Relaxed point defects in SnHf7O16 (P1)

Each is one defect in a periodic cell, named by the atoms that it adds and removes. Nearby atoms may have rearranged, and its site needn't be the most stable one. Unless it was free, the lattice is the bulk crystal's, which may come from another functional.

One interstitial H atom (HHf56O128Sn8, charge +1), relaxed in r2SCAN:
193
Lattice="8.6011 0.0872 10.5973 10.1884 -10.2213 0.0109 10.3197 10.3515 0.0759" pbc="T T T"
O 7.91 -3.813 0.144
O 7.939 1.342 0.158
O 18.179 1.417 0.198
O 7.969 6.488 0.168
O 12.964 -3.798 0.291
O 2.749 1.282 0.265
O 13.004 1.347 0.307
O 13.035 6.491 0.324
O 9.758 -6.138 0.709
O 9.756 -0.914 0.739
O 14.891 -5.965 0.806
O 4.669 -0.885 0.77
O 20.021 -0.871 0.756
O 14.92 -0.826 0.817
O 9.785 4.237 0.751
O 14.952 4.328 0.841
Sn 1.227 0.047 0.916
Sn 11.389 -4.954 1.043
Hf 6.299 -4.879 1.097
Hf 6.354 0.24 1.117
Sn 11.422 0.201 1.056
Sn 11.454 5.344 1.073
Hf 6.385 5.385 1.131
Hf 16.589 0.302 1.155
Hf 8.594 -2.356 1.545
Hf 13.679 -7.408 1.606
Hf 13.7 -2.268 1.616
Hf 18.842 -2.295 1.586
Hf 8.628 2.789 1.559
Hf 13.73 2.878 1.636
Hf 18.778 2.904 1.58
Hf 13.783 8.012 1.653
O 10.32 -3.46 1.915
O 5.144 -3.441 1.902
O 15.394 -3.388 1.937
O 5.166 1.686 1.914
O 10.365 1.71 1.923
O 10.393 6.852 1.941
O 20.515 1.572 2.017
O 15.437 1.766 1.952
O 12.106 -6.204 2.542
O 7.035 -1.225 2.506
O 12.168 -1.041 2.536
O 7.064 3.921 2.52
O 17.28 -1.154 2.556
O 17.308 3.994 2.558
O 12.205 4.114 2.558
O 12.248 9.258 2.55
H 20.161 1.004 2.747
O 7.484 -3.854 2.775
O 17.738 -3.78 2.813
O 7.511 1.294 2.787
O 17.782 1.364 2.831
O 12.641 -8.744 2.995
O 12.713 -3.636 2.999
O 12.748 1.519 3.019
O 12.778 6.672 3.039
O 14.483 -6.642 3.43
O 9.374 -1.606 3.38
O 14.516 -1.508 3.445
O 19.63 -1.503 3.406
O 9.408 3.549 3.393
O 19.669 3.592 3.406
O 14.553 3.639 3.467
O 14.59 8.79 3.48
Hf 5.928 -2.728 3.753
Hf 11.048 -2.714 3.795
Hf 16.169 -2.667 3.784
Hf 5.957 2.418 3.761
Hf 11.08 2.433 3.811
Hf 16.192 2.476 3.815
Hf 11.103 7.574 3.823
Hf 11.077 -7.766 3.863
Hf 18.375 -5.255 4.185
Hf 13.32 -5.195 4.243
Hf 8.158 -0.176 4.156
Hf 13.323 -0.075 4.245
Hf 18.359 -0.129 4.222
Hf 18.457 5.031 4.222
Hf 23.586 -0.003 4.281
Hf 13.36 5.076 4.266
O 9.838 -4.184 4.498
O 9.858 0.971 4.505
O 20.121 1.036 4.477
O 9.886 6.122 4.526
O 14.991 -4.098 4.589
O 4.751 0.993 4.558
O 15.02 1.037 4.599
O 15.054 6.189 4.614
O 6.61 -1.275 5.144
O 11.743 -6.376 5.197
O 16.835 -6.356 5.171
O 11.757 -1.266 5.172
O 16.852 -1.224 5.196
O 22.007 -1.182 5.204
O 11.789 3.885 5.196
O 16.917 3.925 5.196
O 7.103 1.352 5.43
O 17.334 -3.727 5.462
O 17.362 1.408 5.479
O 17.405 6.56 5.492
O 12.147 -3.777 5.566
O 12.176 1.366 5.581
O 22.406 1.463 5.628
O 12.203 6.516 5.598
O 19.149 -5.976 6.039
O 8.924 -0.896 6.011
O 19.177 -0.831 6.046
O 14.074 -5.951 6.089
O 14.093 -0.808 6.095
O 24.338 -0.733 6.133
O 14.132 4.336 6.112
O 19.237 4.297 6.065
Sn 10.564 -4.911 6.341
Sn 10.597 0.212 6.326
Sn 10.628 5.357 6.349
Hf 15.755 -4.826 6.429
Hf 5.518 0.255 6.389
Hf 15.767 0.318 6.447
Sn 20.847 0.272 6.355
Hf 15.81 5.464 6.451
Hf 17.992 -7.423 6.843
Hf 12.881 -2.252 6.89
Hf 18.022 -2.285 6.87
Hf 23.129 -2.187 6.938
Hf 12.908 2.895 6.911
Hf 18.055 2.864 6.879
Hf 18.076 8.017 6.893
Hf 23.174 2.964 6.984
O 14.536 -8.516 7.206
O 9.492 -3.416 7.183
O 14.578 -3.373 7.214
O 19.756 -3.363 7.234
O 9.535 1.712 7.205
O 14.6 1.773 7.23
O 19.798 1.781 7.223
O 14.637 6.918 7.244
O 16.432 -6.292 7.818
O 16.464 -1.148 7.828
O 11.354 -1.02 7.806
O 16.498 3.999 7.835
O 11.373 4.122 7.838
O 21.595 -0.955 7.85
O 21.631 4.189 7.887
O 16.523 9.145 7.859
O 16.877 -8.915 8.075
O 16.919 -3.778 8.094
O 16.946 1.37 8.107
O 16.975 6.518 8.124
O 11.883 -3.617 8.271
O 22.141 -3.544 8.327
O 11.924 1.536 8.3
O 22.178 1.6 8.344
O 18.775 -6.658 8.669
O 13.709 -1.491 8.713
O 18.801 -1.524 8.699
O 18.838 3.62 8.707
O 13.73 3.653 8.74
O 18.874 8.783 8.722
O 23.947 -1.426 8.764
O 23.987 3.722 8.795
Hf 15.313 -7.802 9.048
Hf 10.215 -2.712 9.055
Hf 15.356 -2.654 9.063
Hf 20.47 -2.642 9.12
Hf 10.257 2.454 9.077
Hf 15.387 2.496 9.079
Hf 20.507 2.503 9.132
Hf 15.409 7.634 9.097
Hf 17.557 -5.249 9.459
Hf 12.534 -0.06 9.504
Hf 17.581 -0.1 9.482
Hf 27.827 -0.037 9.516
Hf 17.616 5.042 9.491
Hf 22.726 -5.139 9.553
Hf 22.751 0.003 9.564
Hf 22.783 5.151 9.592
O 19.249 -4.109 9.824
O 9.024 1.005 9.804
O 19.289 1.041 9.823
O 19.321 6.187 9.84
O 14.152 -4.076 9.866
O 14.202 1.056 9.874
O 24.444 1.115 9.917
O 14.223 6.198 9.892
O 10.957 -1.273 10.423
O 16.004 -6.34 10.458
O 21.155 -6.338 10.494
O 16.043 -1.209 10.465
O 21.186 -1.193 10.494
O 26.296 -1.131 10.508
O 16.076 3.944 10.475
O 21.217 3.949 10.517

One interstitial H atom (HHf56O128Sn8, charge -1), loosely relaxed in r2SCAN:
193
Lattice="8.6011 0.0872 10.5973 10.1884 -10.2213 0.0109 10.3197 10.3515 0.0759" pbc="T T T"
O 7.902 -3.805 0.155
O 7.94 1.33 0.162
O 18.194 1.412 0.209
O 7.982 6.487 0.155
O 12.971 -3.788 0.303
O 2.761 1.297 0.277
O 13 1.352 0.314
O 13.046 6.493 0.334
O 9.724 -6.052 0.731
O 9.756 -0.918 0.746
O 4.674 -0.89 0.791
O 14.91 -0.79 0.83
O 20.035 -0.804 0.77
O 9.802 4.236 0.759
O 14.899 -5.942 0.856
O 14.954 4.316 0.855
Sn 1.186 0.155 1.021
Hf 6.312 -4.906 1.119
Sn 11.397 -4.94 1.056
Hf 6.353 0.241 1.133
Sn 11.428 0.191 1.06
Sn 11.464 5.349 1.081
Hf 16.609 0.302 1.176
Hf 6.404 5.383 1.232
Hf 13.673 -7.394 1.628
Hf 8.593 -2.359 1.556
Hf 18.869 -2.269 1.563
Hf 13.706 -2.248 1.63
Hf 8.66 2.772 1.554
Hf 18.883 2.852 1.616
Hf 13.733 2.869 1.655
Hf 13.767 8.022 1.666
O 10.305 -8.568 1.903
O 5.141 -3.453 1.913
O 10.323 -3.443 1.922
O 15.442 -3.295 1.868
O 5.17 1.691 1.926
O 10.384 1.692 1.938
O 10.468 6.907 1.911
O 15.435 1.76 1.964
O 12.131 -6.181 2.541
O 7.032 -1.239 2.516
O 17.304 -1.149 2.546
O 12.163 -1.037 2.549
O 7.127 3.821 2.481
O 17.321 3.981 2.579
O 12.209 4.113 2.566
O 12.26 9.271 2.58
O 17.986 -3.701 2.743
O 7.482 -3.857 2.783
O 7.519 1.261 2.792
O 17.775 1.361 2.843
O 12.686 -8.76 3.007
O 12.702 -3.635 3.003
O 12.755 1.515 3.037
O 12.796 6.666 3.061
O 9.373 -1.607 3.391
O 14.521 -1.523 3.445
O 19.669 -1.49 3.406
O 9.408 3.545 3.404
O 14.495 -6.629 3.462
H 16.311 -4.747 3.461
O 14.557 3.635 3.481
O 19.659 3.61 3.452
O 14.595 8.783 3.495
Hf 11.01 -7.861 3.795
Hf 16.176 -2.806 3.76
Hf 5.921 -2.734 3.759
Hf 11.043 -2.722 3.809
Hf 5.959 2.405 3.771
Hf 11.071 2.432 3.822
Hf 16.208 2.468 3.817
Hf 11.101 7.567 3.83
Hf 18.28 -5.234 4.147
Hf 8.156 -0.183 4.17
Hf 13.344 -0.097 4.25
Hf 18.394 -0.141 4.202
Hf 18.437 5.026 4.23
Hf 13.284 -5.205 4.275
Hf 23.584 -0.011 4.304
Hf 13.359 5.069 4.28
O 9.815 -4.181 4.503
O 9.864 0.958 4.515
O 9.873 6.12 4.519
O 4.768 0.973 4.568
O 15.025 1.027 4.606
O 20.107 1.036 4.565
O 15.054 6.181 4.632
O 14.787 -3.931 4.771
O 11.714 -6.411 5.182
O 16.796 -6.39 5.2
O 6.618 -1.286 5.154
O 11.762 -1.273 5.184
O 16.882 -1.261 5.191
O 22.017 -1.208 5.229
O 11.791 3.871 5.202
O 16.9 3.919 5.213
O 7.116 1.338 5.441
O 17.309 -3.76 5.473
O 17.363 1.403 5.488
O 17.398 6.556 5.503
O 12.103 -3.786 5.593
O 12.18 1.357 5.597
O 22.43 1.422 5.64
O 12.204 6.494 5.618
O 19.114 -5.973 6.02
O 8.932 -0.903 6.029
O 14.055 -5.973 6.105
O 14.1 -0.826 6.109
O 19.185 -0.849 6.061
O 14.132 4.328 6.128
O 19.204 4.304 6.09
O 24.353 -0.754 6.154
Sn 10.545 -4.939 6.338
Sn 10.601 0.213 6.342
Sn 10.601 5.341 6.328
Hf 15.713 -4.818 6.446
Hf 5.522 0.251 6.406
Hf 15.78 0.298 6.439
Sn 20.847 0.268 6.377
Hf 15.812 5.457 6.467
Hf 17.981 -7.415 6.845
Hf 12.884 -2.268 6.907
Hf 18.014 -2.288 6.862
Hf 18.051 2.849 6.893
Hf 12.909 2.886 6.923
Hf 18.085 8.007 6.908
Hf 23.127 -2.199 6.952
Hf 23.155 2.945 6.974
O 14.533 -8.523 7.212
O 9.499 -3.426 7.2
O 19.755 -3.371 7.238
O 9.542 1.73 7.199
O 14.608 1.761 7.238
O 14.542 -3.407 7.309
O 19.792 1.774 7.258
O 14.634 6.903 7.266
O 16.423 -6.287 7.83
O 16.459 -1.157 7.837
O 11.352 -1.029 7.821
O 16.495 3.989 7.848
O 11.375 4.127 7.832
O 21.599 -0.96 7.867
O 21.624 4.18 7.895
O 16.533 9.139 7.864
O 16.877 -8.913 8.083
O 16.907 -3.771 8.104
O 16.946 1.361 8.118
O 16.979 6.509 8.125
O 11.883 -3.616 8.298
O 11.924 1.529 8.307
O 22.153 -3.543 8.351
O 22.172 1.595 8.356
O 18.774 -6.651 8.679
O 13.697 -1.487 8.74
O 18.802 -1.524 8.7
O 18.83 3.613 8.726
O 18.872 8.768 8.74
O 23.952 -1.436 8.785
O 13.726 3.642 8.76
O 23.98 3.714 8.801
Hf 15.318 -7.794 9.06
Hf 10.222 -2.7 9.086
Hf 15.344 -2.658 9.096
Hf 20.475 -2.644 9.12
Hf 10.262 2.459 9.087
Hf 15.384 2.489 9.095
Hf 20.503 2.504 9.146
Hf 15.417 7.617 9.121
Hf 17.549 -5.245 9.472
Hf 12.506 -0.06 9.538
Hf 17.581 -0.108 9.488
Hf 27.85 -0.023 9.527
Hf 17.61 5.044 9.509
Hf 22.747 -5.129 9.58
Hf 22.765 0.003 9.576
Hf 22.79 5.145 9.602
O 19.253 -4.097 9.828
O 9.047 1.004 9.783
O 19.283 1.042 9.84
O 19.331 6.181 9.845
O 14.15 -4.087 9.897
O 14.195 1.055 9.893
O 24.453 1.119 9.925
O 14.244 6.181 9.926
O 16.009 -6.344 10.462
O 21.165 -6.326 10.497
O 10.939 -1.25 10.462
O 16.045 -1.203 10.481
O 21.184 -1.189 10.504
O 26.308 -1.128 10.504
O 16.09 3.934 10.482
O 21.222 3.953 10.528

One interstitial H atom (HHf56O128Sn8, atomic moments summing to 0.9 μB), relaxed in r2SCAN:
193
Lattice="8.6011 0.0872 10.5973 10.1884 -10.2213 0.0109 10.3197 10.3515 0.0759" pbc="T T T"
O 7.9 -3.805 0.146
O 2.872 1.374 0.125
O 7.947 1.345 0.163
O 18.167 1.434 0.203
O 7.967 6.492 0.178
O 12.969 -3.781 0.281
O 13.005 1.35 0.297
O 13.04 6.478 0.323
O 9.729 -6.102 0.722
O 9.76 -0.911 0.744
O 19.982 -0.874 0.744
O 14.884 -5.959 0.807
O 4.673 -0.878 0.785
O 14.915 -0.82 0.825
O 9.788 4.24 0.763
O 14.951 4.326 0.845
Sn 11.387 -4.944 1.043
Sn 1.243 0.073 0.961
Hf 6.294 -4.873 1.098
Hf 6.354 0.237 1.119
Sn 11.427 0.203 1.064
Sn 11.464 5.345 1.096
Hf 6.386 5.384 1.134
Hf 16.597 0.3 1.155
Hf 8.597 -2.356 1.549
Hf 13.675 -7.418 1.579
Hf 13.702 -2.269 1.615
Hf 18.85 -2.29 1.596
Hf 8.627 2.79 1.565
Hf 13.736 2.868 1.63
Hf 18.75 2.94 1.592
Hf 13.787 8.007 1.666
O 10.322 -3.454 1.922
O 5.153 -3.445 1.913
O 15.397 -3.387 1.935
O 5.177 1.694 1.904
O 10.359 1.703 1.926
O 20.424 1.7 2.035
O 15.441 1.764 1.954
O 10.39 6.848 1.954
O 12.103 -6.218 2.533
O 7.05 -1.222 2.508
O 12.167 -1.055 2.541
O 7.067 3.92 2.52
O 17.285 -1.155 2.563
O 17.277 4.01 2.575
O 12.194 4.064 2.556
H 20.053 1.058 2.678
O 12.295 9.102 2.683
O 7.497 -3.846 2.781
O 17.732 -3.788 2.822
O 7.516 1.295 2.793
O 17.774 1.364 2.843
O 12.633 -8.77 2.975
O 12.711 -3.652 2.989
O 12.747 1.488 2.988
O 12.78 6.582 3.011
O 14.483 -6.649 3.427
O 9.384 -1.598 3.382
O 14.517 -1.52 3.45
O 19.64 -1.508 3.422
O 9.411 3.541 3.401
O 19.653 3.642 3.436
O 14.544 3.616 3.476
O 14.639 8.793 3.492
Hf 11.058 -7.777 3.843
Hf 5.94 -2.726 3.764
Hf 11.052 -2.714 3.799
Hf 16.173 -2.674 3.787
Hf 5.951 2.412 3.762
Hf 11.093 2.429 3.803
Hf 16.197 2.47 3.822
Hf 11.144 7.578 3.823
Hf 18.387 -5.255 4.191
Hf 13.315 -5.21 4.238
Hf 8.172 -0.17 4.166
Hf 13.328 -0.081 4.241
Hf 18.37 -0.134 4.231
Hf 18.45 5.048 4.244
Hf 23.575 -0.033 4.286
Hf 13.371 5.057 4.271
O 9.829 -4.161 4.52
O 9.87 0.97 4.511
O 20.116 1.041 4.499
O 9.893 6.116 4.53
O 14.99 -4.105 4.585
O 4.753 0.981 4.552
O 15.024 1.026 4.595
O 15.064 6.178 4.616
O 11.731 -6.377 5.189
O 16.838 -6.357 5.171
O 6.629 -1.273 5.154
O 11.766 -1.264 5.174
O 16.853 -1.227 5.197
O 11.794 3.883 5.198
O 16.913 3.922 5.212
O 21.991 -1.182 5.259
O 7.104 1.355 5.433
O 17.332 -3.727 5.466
O 12.194 1.371 5.539
O 17.36 1.409 5.485
O 17.4 6.569 5.509
O 12.154 -3.776 5.562
O 22.41 1.461 5.616
O 12.218 6.52 5.588
O 19.149 -5.971 6.048
O 8.944 -0.89 6.02
O 14.071 -5.958 6.086
O 14.096 -0.81 6.099
O 19.169 -0.823 6.064
O 24.343 -0.743 6.138
O 14.137 4.339 6.128
O 19.228 4.315 6.09
Sn 10.57 -4.906 6.349
Sn 10.62 0.228 6.346
Sn 10.634 5.363 6.35
Hf 15.756 -4.831 6.427
Hf 5.521 0.256 6.388
Hf 15.772 0.315 6.448
Sn 20.848 0.278 6.374
Hf 15.811 5.471 6.463
Hf 17.992 -7.422 6.852
Hf 12.885 -2.257 6.893
Hf 18.022 -2.285 6.876
Hf 23.124 -2.184 6.949
Hf 12.913 2.885 6.899
Hf 18.05 2.871 6.884
Hf 18.09 8.028 6.904
Hf 23.169 2.96 6.975
O 14.53 -8.521 7.204
O 9.49 -3.421 7.198
O 14.58 -3.381 7.215
O 19.754 -3.36 7.237
O 9.53 1.724 7.191
O 14.615 1.781 7.219
O 19.788 1.785 7.231
O 14.638 6.923 7.247
O 16.427 -6.289 7.819
O 11.351 -1.05 7.807
O 16.464 -1.147 7.832
O 16.496 4.004 7.846
O 11.378 4.108 7.831
O 21.583 -0.964 7.875
O 21.625 4.174 7.888
O 16.529 9.147 7.861
O 16.87 -8.91 8.075
O 16.92 -3.776 8.095
O 16.948 1.372 8.112
O 16.978 6.522 8.136
O 11.908 1.479 8.193
O 11.878 -3.643 8.259
O 22.132 -3.562 8.312
O 22.167 1.584 8.329
O 18.78 -6.652 8.678
O 13.712 -1.504 8.714
O 18.799 -1.525 8.707
O 18.833 3.619 8.72
O 18.883 8.784 8.73
O 23.938 -1.432 8.772
O 13.711 3.626 8.752
O 23.98 3.714 8.792
Hf 15.312 -7.806 9.05
Hf 10.226 -2.711 9.067
Hf 15.355 -2.655 9.066
Hf 20.474 -2.635 9.122
Hf 10.284 2.446 9.067
Hf 15.389 2.493 9.083
Hf 20.507 2.504 9.13
Hf 15.413 7.64 9.104
Hf 17.56 -5.247 9.461
Hf 12.525 -0.058 9.504
Hf 17.584 -0.098 9.487
Hf 27.846 -0.028 9.528
Hf 17.622 5.049 9.503
Hf 22.724 -5.141 9.553
Hf 22.747 0.003 9.569
Hf 22.78 5.141 9.595
O 19.239 -4.09 9.827
O 9.028 1.019 9.771
O 14.234 1.025 9.85
O 19.291 1.043 9.829
O 14.144 -4.076 9.866
O 24.433 1.12 9.92
O 14.226 6.193 9.888
O 19.323 6.19 9.858
O 11.009 -1.301 10.417
O 15.989 -6.327 10.451
O 21.127 -6.296 10.49
O 16.051 -1.208 10.469
O 21.18 -1.186 10.504
O 26.264 -1.121 10.503
O 16.078 3.944 10.481
O 21.216 3.944 10.518
